Relaxed structures: Nb(110) on KBr(001) (rock salt structure)

The metal film is strained to fit the substrate, and the learned potential PET-MAD placed it. DFT then relaxed the substrate's upper half and the film's two nearest planes, with the rest of the film rigid.

The substrate's slab alone (15 Br and 15 K atoms), relaxed in r2SCAN+rVV10:
30
Lattice="4.6221 0 0 0 23.1105 0 0 0 27.9371" pbc="T T F"
Br 2.312 2.307 5.5
K 0.002 4.617 5.517
Br 2.312 6.929 5.5
K 0.002 9.239 5.517
Br 2.312 11.551 5.5
K 0.002 13.861 5.517
Br 2.312 16.173 5.5
K 0.002 18.483 5.517
Br 2.312 20.795 5.5
K 0.002 23.105 5.517
Br 0 0 8.8
K 2.311 2.311 8.8
Br 0 4.622 8.8
K 2.311 6.933 8.8
Br 0 9.244 8.8
K 2.311 11.555 8.8
Br 0 13.866 8.8
K 2.311 16.177 8.8
Br 0 18.488 8.8
K 2.311 20.799 8.8
K 0.001 0.001 12.086
Br 2.306 2.309 12.097
K 0.001 4.623 12.086
Br 2.306 6.932 12.097
K 0.001 9.245 12.086
Br 2.306 11.554 12.097
K 0.001 13.867 12.086
Br 2.306 16.176 12.097
K 0.001 18.489 12.086
Br 2.306 20.798 12.097

The strained film alone (56 Nb atoms), relaxed in r2SCAN+rVV10:
56
Lattice="4.6221 0 0 0 23.1105 0 0 0 27.9371" pbc="T T F"
Nb 3.167 0.177 14.289
Nb 0.856 1.828 14.289
Nb 3.167 3.479 14.289
Nb 0.856 5.129 14.289
Nb 3.167 6.78 14.289
Nb 0.856 8.431 14.289
Nb 3.167 10.082 14.289
Nb 0.856 11.732 14.289
Nb 3.167 13.383 14.289
Nb 0.856 15.034 14.289
Nb 3.167 16.685 14.289
Nb 0.856 18.335 14.289
Nb 3.167 19.986 14.289
Nb 0.856 21.637 14.289
Nb 0.856 0.176 16.536
Nb 3.167 1.827 16.536
Nb 0.856 3.477 16.536
Nb 3.167 5.128 16.536
Nb 0.856 6.779 16.536
Nb 3.167 8.43 16.536
Nb 0.856 10.08 16.536
Nb 3.167 11.731 16.536
Nb 0.856 13.382 16.536
Nb 3.167 15.033 16.536
Nb 0.856 16.683 16.536
Nb 3.167 18.334 16.536
Nb 0.856 19.985 16.536
Nb 3.167 21.636 16.536
Nb 3.169 0.176 18.884
Nb 0.858 1.826 18.884
Nb 3.169 3.477 18.884
Nb 0.858 5.128 18.884
Nb 3.169 6.779 18.884
Nb 0.858 8.429 18.884
Nb 3.169 10.08 18.884
Nb 0.858 11.731 18.884
Nb 3.169 13.382 18.884
Nb 0.858 15.032 18.884
Nb 3.169 16.683 18.884
Nb 0.858 18.334 18.884
Nb 3.169 19.985 18.884
Nb 0.858 21.635 18.884
Nb 0.858 0.176 21.214
Nb 3.169 1.826 21.214
Nb 0.858 3.477 21.214
Nb 3.169 5.128 21.214
Nb 0.858 6.779 21.214
Nb 3.169 8.429 21.214
Nb 0.858 10.08 21.214
Nb 3.169 11.731 21.214
Nb 0.858 13.382 21.214
Nb 3.169 15.032 21.214
Nb 0.858 16.683 21.214
Nb 3.169 18.334 21.214
Nb 0.858 19.985 21.214
Nb 3.169 21.635 21.214
